Relaxed structures: P63/mmc Cr2AlC(0001) on P-62m CaAgP(10-10)

9 cells of Cr2AlC(0001) on 2 of CaAgP(10-10), with [11-20] along [1-213]; the film is strained by −1.5% and −4.5% in the plane and +1.4% along its normal. The learned potential PET-MAD placed the film on the substrate, for up to three pairs of terminations. DFT then relaxed up to 6 Å on each side of the interface, with the rest of the substrate held and the rest of the film rigid, and the same atoms of each slab alone.

The interface (24 Ag, 18 Al, 18 C, 24 Ca, 36 Cr and 24 P atoms), relaxed in r2SCAN+rVV10:
144
Lattice="4.1728 7.004 0 -4.1728 7.004 0 0 0 50.4" pbc="T T F"
P 0.003 0.016 7.582
Ca -0.001 2.828 7.59
P 0.003 7.02 7.582
Ca -0.001 9.832 7.59
Ag -2.085 5.462 7.731
Ag 2.088 5.462 7.731
Ag -2.09 7.916 9.057
Ag 2.083 7.916 9.057
P -2.086 10.497 9.462
P 2.086 10.497 9.462
Ca -0.001 5.591 10.065
Ca 0 12.595 10.065
Ca -0.001 2.028 11.092
Ca -0.001 9.032 11.092
P -2.087 7.003 11.602
P 2.086 7.003 11.602
Ag -2.086 4.381 12.072
Ag 2.086 4.381 12.072
P 0 3.502 13.595
Ca 0 6.391 13.595
Ag -2.086 8.747 13.595
Ag 2.086 8.747 13.595
P 0 10.506 13.595
Ca 0 13.395 13.595
Ag -2.086 4.381 15.117
Ag 2.086 4.381 15.117
P -2.086 7.004 15.616
P 2.086 7.004 15.616
Ca 0 2.057 16.097
Ca 0 9.061 16.097
Ca 0 5.559 17.158
Ca 0 12.563 17.158
P -2.086 3.502 17.638
P 2.086 3.502 17.638
Ag -2.086 7.883 18.137
Ag 2.086 7.883 18.137
P 0 0 19.66
Ca 0 2.889 19.66
Ag -2.086 5.245 19.66
Ag 2.086 5.245 19.66
P 0 7.004 19.66
Ca 0 9.893 19.66
Ag -2.086 7.883 21.183
Ag 2.086 7.883 21.183
P -2.086 3.502 21.682
P 2.086 3.502 21.682
Ca 0 5.559 22.162
Ca 0 12.563 22.162
Ca 0 2.057 23.224
Ca 0 9.061 23.224
P -2.086 7.004 23.704
P 2.086 7.004 23.704
Ag -2.086 4.381 24.203
Ag 2.086 4.381 24.203
Ca -0.003 6.387 25.708
Ag -2.086 8.762 25.724
Ag 2.087 8.765 25.713
Ca 0.006 13.391 25.708
P -0.011 3.495 25.759
P 0.013 10.499 25.761
Ag 2.088 4.343 27.243
Ag -2.085 4.394 27.292
P -2.084 6.976 27.623
P 2.088 6.978 27.615
Ca -0.058 2.088 28.317
Ca 0.059 9.085 28.319
Ca 0.079 5.552 29.337
Ca -0.073 12.548 29.337
Ag -2.096 7.811 29.888
Ag 2.093 7.698 29.957
P -2.079 10.33 30.048
P -2.076 3.743 30.2
Cr -0.746 9.23 31.949
Cr 0.771 2.228 31.952
Cr 2.099 4.553 31.978
Cr 2.1 9.258 32.035
Cr -0.771 4.534 32.068
Cr 0.66 6.922 32.085
Cr 3.54 6.924 32.082
Cr 0.798 11.537 32.067
Cr -2.071 6.825 32.168
C -0.656 1.483 33.099
C 0.711 3.787 33.065
C 2.101 6.147 33.064
C -2.073 8.466 33.107
C 0.683 8.487 33.098
C -0.684 10.79 33.062
C -2.073 3.772 33.229
C -3.476 6.11 33.177
C -0.668 6.109 33.181
Cr -0.649 3.002 34.238
Cr 0.738 5.334 34.203
Cr -3.467 7.709 34.244
Cr -0.678 7.709 34.244
Cr 2.1 7.696 34.209
Cr -2.072 10.038 34.209
Cr 0.675 10.006 34.237
Cr -0.709 12.338 34.201
Cr -2.073 5.344 34.286
Al 0.716 2.263 36.34
Al -0.667 4.592 36.342
Al 2.1 4.596 36.338
Al -2.073 6.936 36.342
Al 0.714 6.931 36.322
Al 3.486 6.931 36.322
Al -0.689 9.267 36.34
Al 2.1 9.267 36.329
Al 0.694 11.596 36.342
Cr -0.682 3.02 38.431
Cr -2.073 5.355 38.431
Cr 0.709 5.355 38.431
Cr -3.464 7.69 38.431
Cr -0.682 7.69 38.431
Cr 2.1 7.69 38.431
Cr -2.073 10.024 38.431
Cr 0.709 10.024 38.431
Cr -0.682 12.359 38.431
C -0.682 1.454 39.541
C -2.073 3.789 39.541
C 0.709 3.789 39.541
C -3.464 6.123 39.541
C -0.682 6.123 39.541
C 2.1 6.123 39.541
C -2.073 8.458 39.541
C 0.709 8.458 39.541
C -0.682 10.793 39.541
Cr 0.71 2.224 40.632
Cr -0.681 4.559 40.632
Cr 2.101 4.559 40.632
Cr -2.072 6.893 40.632
Cr 0.71 6.893 40.632
Cr 3.492 6.893 40.632
Cr -0.681 9.228 40.632
Cr 2.101 9.228 40.632
Cr 0.71 11.563 40.632
Al -0.681 2.992 42.811
Al -2.072 5.327 42.811
Al 0.71 5.327 42.811
Al -3.463 7.661 42.811
Al -0.681 7.661 42.811
Al 2.101 7.661 42.811
Al -2.072 9.996 42.811
Al 0.71 9.996 42.811
Al -0.681 12.331 42.811

The strained slab of P63/mmc Cr2AlC(0001) alone (18 Al, 18 C and 36 Cr atoms), relaxed in r2SCAN+rVV10:
72
Lattice="4.1728 7.004 0 -4.1728 7.004 0 0 0 24" pbc="T T F"
Cr 0.709 2.23 6.648
Cr -0.681 4.565 6.648
Cr 2.1 4.565 6.648
Cr -2.072 6.899 6.648
Cr 0.709 6.899 6.648
Cr 3.491 6.899 6.648
Cr -0.681 9.234 6.648
Cr 2.101 9.234 6.648
Cr 0.709 11.569 6.648
C -0.681 1.466 7.698
C -2.072 3.801 7.698
C 0.71 3.801 7.698
C -3.463 6.135 7.698
C -0.681 6.135 7.698
C 2.101 6.135 7.698
C -2.072 8.47 7.698
C 0.709 8.47 7.698
C -0.681 10.805 7.698
Cr -0.681 3.03 8.818
Cr -2.072 5.365 8.818
Cr 0.709 5.365 8.818
Cr -3.463 7.7 8.818
Cr -0.681 7.7 8.818
Cr 2.1 7.7 8.818
Cr -2.072 10.034 8.818
Cr 0.71 10.034 8.818
Cr -0.681 12.369 8.818
Al 0.71 2.267 10.92
Al -0.681 4.601 10.92
Al 2.1 4.601 10.92
Al -2.072 6.936 10.92
Al 0.71 6.936 10.92
Al 3.491 6.936 10.92
Al -0.682 9.271 10.92
Al 2.1 9.271 10.92
Al 0.709 11.605 10.92
Cr -0.681 3.027 13.016
Cr -2.072 5.362 13.016
Cr 0.71 5.362 13.016
Cr -3.463 7.697 13.016
Cr -0.681 7.697 13.016
Cr 2.1 7.697 13.016
Cr -2.072 10.031 13.016
Cr 0.709 10.031 13.016
Cr -0.681 12.366 13.016
C -0.681 1.461 14.126
C -2.072 3.796 14.126
C 0.71 3.796 14.126
C -3.463 6.131 14.126
C -0.681 6.131 14.126
C 2.1 6.131 14.126
C -2.072 8.465 14.126
C 0.71 8.465 14.126
C -0.681 10.8 14.126
Cr 0.71 2.231 15.217
Cr -0.681 4.566 15.217
Cr 2.101 4.566 15.217
Cr -2.072 6.901 15.217
Cr 0.71 6.901 15.217
Cr 3.492 6.901 15.217
Cr -0.681 9.235 15.217
Cr 2.101 9.235 15.217
Cr 0.71 11.57 15.217
Al -0.681 2.999 17.396
Al -2.072 5.334 17.396
Al 0.71 5.334 17.396
Al -3.463 7.668 17.396
Al -0.681 7.668 17.396
Al 2.101 7.668 17.396
Al -2.072 10.003 17.396
Al 0.71 10.003 17.396
Al -0.681 12.338 17.396

The interface (24 Ag, 18 Al, 18 C, 24 Ca, 36 Cr and 24 P atoms), relaxed in r2SCAN+rVV10:
144
Lattice="4.1728 7.004 0 -4.1728 7.004 0 0 0 50.4" pbc="T T F"
Ag -2.088 8.211 7.446
Ag 2.085 8.211 7.446
P -2.086 3.642 7.712
P 2.087 3.642 7.712
Ca 0.001 5.488 7.971
Ca 0.001 12.492 7.971
Ca -0.002 2.212 9.255
Ca -0.002 9.216 9.255
P -2.087 6.979 9.655
P 2.086 6.979 9.655
Ag -2.091 4.417 10.203
Ag 2.081 4.417 10.203
Ca -0.001 6.405 11.672
Ag -2.086 8.757 11.703
Ag 2.087 8.757 11.703
Ca -0.001 13.409 11.672
P 0.002 3.528 11.769
P 0.002 10.532 11.769
Ag -2.086 4.381 13.214
Ag 2.086 4.381 13.214
P -2.086 7.004 13.713
P 2.086 7.004 13.713
Ca 0 2.057 14.193
Ca 0 9.061 14.193
Ca 0 5.559 15.255
Ca 0 12.563 15.255
P -2.086 3.502 15.735
P 2.086 3.502 15.735
Ag -2.086 7.883 16.234
Ag 2.086 7.883 16.234
P 0 0 17.757
Ca 0 2.889 17.757
Ag -2.086 5.245 17.757
Ag 2.086 5.245 17.757
P 0 7.004 17.757
Ca 0 9.893 17.757
Ag -2.086 7.883 19.28
Ag 2.086 7.883 19.28
P -2.086 3.502 19.779
P 2.086 3.502 19.779
Ca 0 5.559 20.259
Ca 0 12.563 20.259
Ca 0 2.057 21.32
Ca 0 9.061 21.32
P -2.086 7.004 21.801
P 2.086 7.004 21.801
Ag -2.086 4.381 22.299
Ag 2.086 4.381 22.299
P 0 3.502 23.822
Ca 0 6.391 23.822
Ag -2.086 8.747 23.822
Ag 2.086 8.747 23.822
P 0 10.506 23.822
Ca 0 13.395 23.822
Ag -2.106 4.409 25.339
Ag 2.107 4.409 25.339
P -2.09 6.995 25.875
P 2.092 6.995 25.875
Ca 0.001 2.042 26.272
Ca 0 9.067 26.285
Ca 0.002 5.516 27.393
Ca 0.002 12.609 27.486
P -2.107 10.464 27.791
P 2.11 10.463 27.791
Ag -1.88 7.785 28.448
Ag 1.883 7.79 28.444
Ca 0.004 2.548 29.691
Ca 0 10.019 29.713
Ag -1.843 5.016 29.85
Ag 1.851 5.022 29.849
P 0.007 7.228 30.188
P 0.011 13.606 30.308
Cr 0.01 5.791 32.02
Cr -1.306 8.105 32.098
Cr 1.329 8.105 32.097
Cr 0.011 1.031 32.183
Cr -1.444 3.475 32.205
Cr 1.466 3.474 32.204
Cr -2.852 5.743 32.188
Cr 2.874 5.742 32.186
Cr 0.013 10.494 32.351
C 0.011 4.193 33.194
C -1.377 6.535 33.173
C 1.4 6.535 33.171
C -2.752 8.864 33.179
C 2.775 8.864 33.18
C 0.011 8.847 33.268
C 0.011 13.555 33.35
C -1.395 11.219 33.361
C 1.419 11.22 33.364
Cr 0.012 2.636 34.317
Cr -2.734 7.322 34.347
Cr 0.012 7.264 34.33
Cr 2.757 7.321 34.346
Cr -1.336 5.002 34.359
Cr 1.36 5.002 34.357
Cr -1.402 9.615 34.383
Cr 1.425 9.614 34.384
Cr 0.011 11.989 34.441
Al 0.011 1.062 36.45
Al -1.369 3.396 36.457
Al 1.392 3.396 36.457
Al -2.753 5.739 36.478
Al 0.012 5.733 36.486
Al 2.776 5.739 36.478
Al -1.374 8.06 36.47
Al 1.397 8.06 36.47
Al 0.011 10.392 36.481
Cr 0.011 2.636 38.567
Cr -1.38 4.971 38.567
Cr 1.402 4.971 38.567
Cr -2.771 7.305 38.567
Cr 0.011 7.305 38.567
Cr 2.793 7.305 38.567
Cr -1.38 9.64 38.567
Cr 1.402 9.64 38.567
Cr 0.011 11.975 38.567
C 0.011 4.202 39.677
C -1.379 6.537 39.677
C 1.402 6.537 39.677
C -2.77 8.872 39.677
C 0.012 8.872 39.677
C 2.793 8.872 39.677
C -1.379 11.206 39.677
C 1.402 11.206 39.677
C 0.011 13.541 39.677
Cr 0.012 1.098 40.768
Cr -1.379 3.432 40.768
Cr 1.403 3.432 40.768
Cr -2.77 5.767 40.768
Cr 0.012 5.767 40.768
Cr 2.794 5.767 40.768
Cr -1.379 8.102 40.768
Cr 1.403 8.102 40.768
Cr 0.012 10.436 40.768
Al 0.012 2.664 42.947
Al -1.379 4.999 42.947
Al 1.403 4.999 42.947
Al -2.77 7.334 42.947
Al 0.012 7.334 42.947
Al 2.794 7.334 42.947
Al -1.379 9.668 42.947
Al 1.403 9.668 42.947
Al 0.012 12.003 42.947

The interface (24 Ag, 18 Al, 18 C, 24 Ca, 36 Cr and 24 P atoms), relaxed in r2SCAN+rVV10:
144
Lattice="4.1728 7.004 0 -4.1728 7.004 0 0 0 50.4" pbc="T T F"
Ca -0.002 1.841 7.238
Ca -0.002 8.845 7.238
P -2.089 7.099 7.691
P 2.083 7.099 7.691
Ag -2.091 4.626 8.326
Ag 2.081 4.626 8.326
P 0 3.505 9.617
Ca -0.003 6.436 9.646
P 0 10.509 9.617
Ca -0.003 13.44 9.646
Ag -2.088 8.783 9.714
Ag 2.085 8.783 9.714
Ag -2.087 4.391 11.229
Ag 2.085 4.391 11.229
P -2.088 7.015 11.732
P 2.085 7.015 11.732
Ca 0 2.057 12.179
Ca 0 9.061 12.179
Ca 0 5.559 13.24
Ca 0 12.563 13.24
P -2.086 3.502 13.721
P 2.086 3.502 13.721
Ag -2.086 7.883 14.22
Ag 2.086 7.883 14.22
P 0 0 15.743
Ca 0 2.889 15.743
Ag -2.086 5.245 15.743
Ag 2.086 5.245 15.743
P 0 7.004 15.743
Ca 0 9.893 15.743
Ag -2.086 7.883 17.266
Ag 2.086 7.883 17.266
P -2.086 3.502 17.764
P 2.086 3.502 17.764
Ca 0 5.559 18.245
Ca 0 12.563 18.245
Ca 0 2.057 19.306
Ca 0 9.061 19.306
P -2.086 7.004 19.786
P 2.086 7.004 19.786
Ag -2.086 4.381 20.285
Ag 2.086 4.381 20.285
P 0 3.502 21.808
Ca 0 6.391 21.808
Ag -2.086 8.747 21.808
Ag 2.086 8.747 21.808
P 0 10.506 21.808
Ca 0 13.395 21.808
Ag -2.086 4.381 23.331
Ag 2.086 4.381 23.331
P -2.086 7.004 23.83
P 2.086 7.004 23.83
Ca 0 2.057 24.31
Ca 0 9.061 24.31
Ca 0.016 5.513 25.261
Ca -0.035 12.554 25.371
P 2.067 10.484 25.896
P -2.069 10.522 25.951
Ag 2.122 7.922 26.311
Ag -2.108 7.989 26.306
P 0.003 7.033 27.524
Ag -2.118 5.421 27.561
P 0.012 0.175 27.81
Ag 2.057 5.38 27.837
Ca -0.023 3.03 28.005
Ca 0.03 9.708 28.082
Ca -0.304 6.003 29.985
Ag 2.916 7.997 30.031
Ca 0.118 12.417 29.977
Ag -2.559 8.152 30.081
P 1.908 10.361 30.439
P 1.769 4.06 30.539
Cr -1.064 2.456 32.327
Cr 0.432 9.482 32.276
Cr -2.385 4.739 32.357
Cr 0.453 4.751 32.441
Cr 1.769 7.11 32.419
Cr -3.839 7.164 32.396
Cr -1.06 7.181 32.42
Cr -2.408 9.473 32.362
Cr -1.118 11.757 32.43
C -2.432 6.354 33.419
C 0.352 6.364 33.441
C -1.005 8.727 33.44
C 1.752 8.698 33.432
C 0.368 11.009 33.42
C 0.36 1.707 33.454
C -1.015 4.008 33.46
C 3.146 6.352 33.471
C 1.759 3.994 33.583
Cr -1.038 5.583 34.542
Cr 0.376 12.575 34.535
Cr 0.343 3.223 34.604
Cr 1.744 5.601 34.592
Cr -2.418 7.921 34.56
Cr 0.359 7.937 34.556
Cr 3.148 7.93 34.57
Cr -0.992 10.234 34.59
Cr 1.75 10.248 34.565
Al -1.034 2.487 36.682
Al -2.42 4.827 36.668
Al 0.354 4.824 36.675
Al -3.808 7.158 36.658
Al -1.028 7.16 36.661
Al 1.752 7.166 36.672
Al -2.415 9.49 36.677
Al 0.369 9.492 36.68
Al -1.019 11.829 36.675
Cr 0.363 3.249 38.768
Cr -1.028 5.583 38.768
Cr 1.754 5.583 38.768
Cr -2.419 7.918 38.768
Cr 0.363 7.918 38.768
Cr 3.145 7.918 38.768
Cr -1.028 10.253 38.768
Cr 1.754 10.253 38.768
Cr 0.363 12.587 38.768
C 0.363 1.683 39.878
C -1.027 4.017 39.878
C 1.754 4.017 39.878
C -2.418 6.352 39.878
C 0.363 6.352 39.878
C 3.145 6.352 39.878
C -1.027 8.687 39.878
C 1.754 8.687 39.878
C 0.363 11.021 39.878
Cr -1.027 2.453 40.969
Cr -2.418 4.787 40.969
Cr 0.364 4.787 40.969
Cr -3.809 7.122 40.969
Cr -1.027 7.122 40.969
Cr 1.755 7.122 40.969
Cr -2.418 9.457 40.969
Cr 0.364 9.457 40.969
Cr -1.027 11.791 40.969
Al 0.364 3.22 43.148
Al -1.027 5.555 43.148
Al 1.755 5.555 43.148
Al -2.418 7.89 43.148
Al 0.364 7.89 43.148
Al 3.146 7.89 43.148
Al -1.027 10.224 43.148
Al 1.755 10.224 43.148
Al 0.364 12.559 43.148
